Relaxed structures: PtTeSe on WTe2

In the stack, the two sheets are strained by up to about 3% to share a cell.

The stack (Pt13Se13Te45W16), relaxed in r2SCAN+rVV10:
87
Lattice="13.9942 0 0 -6.9971 12.1193 0 0 0 23.9502" pbc="T T F"
Te 0 2.019 6.982
Te 3.499 2.02 6.982
Te 6.997 2.02 6.983
Te 10.495 2.019 6.982
Te -1.75 5.049 6.98
Te 1.75 5.049 6.98
Te 5.249 5.05 6.982
Te 8.746 5.049 6.982
Te -3.5 8.079 6.981
Te 0 8.08 6.979
Te 3.499 8.08 6.981
Te 6.997 8.08 6.982
Te -5.248 11.109 6.983
Te -1.75 11.11 6.981
Te 1.749 11.11 6.981
Te 5.248 11.11 6.982
W 0 -0.001 8.801
W 3.497 0.001 8.8
W 6.994 0.001 8.799
W 10.494 -0.001 8.8
W -1.748 3.027 8.797
W 1.751 3.03 8.797
W 5.249 3.032 8.8
W 8.747 3.028 8.801
W -3.498 6.057 8.797
W 0.001 6.059 8.792
W 3.501 6.062 8.796
W 6.999 6.06 8.8
W -5.249 9.089 8.8
W -1.752 9.089 8.795
W 1.748 9.091 8.795
W 5.249 9.091 8.799
Te 0.004 2.022 10.618
Te 3.501 2.023 10.622
Te 6.996 2.02 10.625
Te 10.496 2.019 10.622
Te -1.745 5.046 10.611
Te 8.749 5.046 10.622
Te 1.753 5.055 10.609
Te 5.249 5.053 10.621
Te -3.498 8.073 10.616
Te -0.003 8.078 10.605
Te 3.495 8.084 10.613
Te 6.997 8.079 10.622
Te -5.247 11.108 10.623
Te -1.752 11.107 10.619
Te 1.743 11.11 10.618
Te 5.246 11.111 10.622
Se 2.462 0.792 14.241
Se 12.683 1.723 14.243
Se 8.919 2.658 14.241
Se 5.155 3.584 14.242
Se -2.388 5.456 14.25
Se 7.845 6.384 14.242
Se 4.082 7.31 14.247
Se -3.456 9.189 14.245
Se 6.77 10.114 14.241
Se 3.005 11.046 14.244
Se -0.762 11.983 14.243
Se 1.383 4.516 14.251
Se 0.314 8.252 14.254
Pt 0.311 0.17 15.531
Pt 10.537 1.103 15.533
Pt 6.769 2.035 15.534
Pt 3.002 2.964 15.534
Pt -0.767 3.898 15.535
Pt 9.458 4.831 15.536
Pt 5.692 5.763 15.534
Pt 1.926 6.696 15.538
Pt -1.844 7.629 15.535
Pt 8.382 8.561 15.531
Pt 4.617 9.493 15.533
Pt 0.849 10.426 15.535
Pt -2.92 11.357 15.534
Te 8.383 0.482 16.928
Te 4.617 1.414 16.928
Te 0.848 2.345 16.925
Te 11.073 3.277 16.927
Te 7.306 4.209 16.93
Te 3.541 5.14 16.927
Te -0.229 6.074 16.926
Te -3.996 7.007 16.926
Te 6.231 7.937 16.925
Te 2.463 8.871 16.926
Te -1.304 9.805 16.926
Te -5.072 10.736 16.924
Te 5.153 11.668 16.925
